Relaxed structures: Fm-3m Au(111) on Pnma Ca2Ge(100)

6 cells of Au(111) on 1 of Ca2Ge(100), with [1-21] along [010]; the film is strained by +3.2% and −4.2% in the plane and +0.7% along its normal. The learned potential PET-MAD placed the film on the substrate, for up to three pairs of terminations. DFT then relaxed up to 6 Å on each side of the interface, with the rest of the substrate held and the rest of the film rigid, and the same atoms of each slab alone.

The interface (30 Au, 24 Ca and 12 Ge atoms), relaxed in r2SCAN+rVV10:
66
Lattice="4.8228 0 0 0 8.9986 0 0 0 48" pbc="T T F"
Ca 1.204 7.314 7.056
Ca 1.201 3.648 7.53
Ge 3.615 5.561 8.152
Ge 1.206 0.964 8.624
Ca 3.618 8.479 9.25
Ca 3.62 2.901 10.136
Ca 1.208 6.122 10.503
Ca 1.205 0.69 11.591
Ge 3.617 8.071 12.244
Ge 1.206 3.572 12.297
Ca 3.617 5.186 12.999
Ca 3.617 1.605 14.034
Ca 1.206 7.394 14.315
Ca 1.206 3.813 15.349
Ge 1.206 0.927 16.105
Ge 3.617 5.427 16.051
Ca 3.617 8.312 16.807
Ca 3.617 2.895 17.841
Ca 1.206 6.104 18.122
Ca 1.206 0.687 19.157
Ge 1.206 3.572 19.913
Ge 3.617 8.071 19.859
Ca 3.617 5.186 20.615
Ca 3.617 1.605 21.649
Ca 1.206 7.394 21.93
Ca 1.206 3.813 22.965
Ge 1.209 0.96 23.714
Ge 3.617 5.427 23.667
Ca 3.622 8.303 24.371
Ca 3.622 2.911 25.506
Ca 1.224 6.061 25.903
Ca 1.212 0.462 26.787
Ge 3.623 7.923 27.269
Ge 1.216 3.414 27.597
Ca 3.674 5.351 28.699
Ca 3.623 1.625 28.951
Au 1.297 3.674 30.15
Au 3.558 8.322 30.962
Au 1.174 0.902 31.146
Au 1.126 6.888 31.112
Au 3.669 2.656 31.521
Au 3.504 5.442 31.493
Au 2.987 0.953 33.632
Au 0.598 5.506 33.631
Au 0.548 8.5 33.618
Au 0.63 2.496 33.661
Au 2.969 7.065 33.7
Au 2.978 4.018 33.81
Au 4.79 1.018 36.066
Au 2.379 2.518 36.066
Au 4.79 4.018 36.066
Au 2.379 5.518 36.066
Au 4.79 7.018 36.066
Au 2.379 8.517 36.066
Au 1.587 1.013 38.455
Au 3.998 2.513 38.455
Au 1.587 4.013 38.455
Au 3.998 5.513 38.455
Au 1.587 7.012 38.455
Au 3.998 8.512 38.455
Au 3.213 1.013 40.905
Au 0.802 2.513 40.905
Au 3.213 4.013 40.905
Au 0.802 5.513 40.905
Au 3.213 7.013 40.905
Au 0.802 8.512 40.905

The slab of Pnma Ca2Ge(100) alone (24 Ca and 12 Ge atoms), relaxed in r2SCAN+rVV10:
36
Lattice="4.8228 0 0 0 8.9986 0 0 0 35.84" pbc="T T F"
Ca 1.204 7.314 7.006
Ca 1.201 3.648 7.479
Ge 3.615 5.561 8.101
Ge 1.206 0.964 8.573
Ca 3.618 8.479 9.199
Ca 3.62 2.901 10.085
Ca 1.208 6.122 10.452
Ca 1.205 0.69 11.54
Ge 1.206 3.572 12.246
Ge 3.617 8.071 12.193
Ca 3.617 5.186 12.948
Ca 3.617 1.605 13.983
Ca 1.206 7.394 14.264
Ca 1.206 3.813 15.298
Ge 3.617 5.427 16
Ge 1.206 0.927 16.054
Ca 3.617 8.312 16.756
Ca 3.617 2.895 17.791
Ca 1.206 6.104 18.072
Ca 1.206 0.687 19.106
Ge 3.617 8.071 19.808
Ge 1.206 3.572 19.862
Ca 3.617 5.186 20.564
Ca 3.617 1.605 21.598
Ca 1.206 7.394 21.879
Ca 1.206 3.813 22.914
Ge 1.205 0.955 23.63
Ge 3.617 5.427 23.616
Ca 3.617 8.305 24.323
Ca 3.617 2.888 25.396
Ca 1.206 6.087 25.794
Ca 1.205 0.539 26.669
Ge 3.616 8.062 27.284
Ge 1.205 3.46 27.727
Ca 3.617 5.382 28.401
Ca 3.616 1.726 28.85

The strained slab of Fm-3m Au(111) alone (30 Au atoms), relaxed in r2SCAN+rVV10:
30
Lattice="4.8228 0 0 0 8.9986 0 0 0 23.04" pbc="T T F"
Au 3.661 2.518 6.75
Au 1.25 4.018 6.749
Au 3.661 5.517 6.75
Au 1.25 1.018 6.75
Au 1.25 7.017 6.75
Au 3.661 8.517 6.751
Au 2.941 1.017 9.153
Au 0.529 2.517 9.153
Au 2.94 4.016 9.154
Au 0.529 5.516 9.153
Au 2.941 7.016 9.153
Au 0.529 8.515 9.153
Au 4.64 1.015 11.523
Au 2.228 2.515 11.523
Au 4.64 4.015 11.523
Au 2.228 5.515 11.523
Au 4.64 7.014 11.523
Au 2.228 8.514 11.523
Au 1.436 1.01 13.912
Au 3.848 2.51 13.912
Au 1.436 4.01 13.912
Au 3.848 5.51 13.912
Au 1.436 7.009 13.912
Au 3.848 8.509 13.912
Au 3.063 1.01 16.363
Au 0.651 2.51 16.363
Au 3.063 4.01 16.363
Au 0.651 5.51 16.363
Au 3.063 7.009 16.363
Au 0.651 8.509 16.363
